Relaxed surfaces of Bi4P2Te3 (P-3m1)

Miller indices refer to the conventional cell with roughly a = 4.3 Å, c = 17.2 Å. A slab's termination, or an adsorbate's site, needn't be the most stable one. Unless it was free, the lattice is the bulk crystal's, which may come from another functional.

A (0001) slab (Bi4P2Te3), relaxed in r2SCAN+rVV10:
9
Lattice="4.2399 0 0 -2.1199 3.6718 0 0 0 28.8113" pbc="T T F"
Te 2.12 1.224 7.234
Bi 0 0 9.007
P 0 2.448 10.837
Bi 2.12 1.224 12.281
Te 0 0 14.406
Bi 0 2.448 16.53
P 2.12 1.224 17.974
Bi 0 0 19.804
Te 0 2.448 21.577
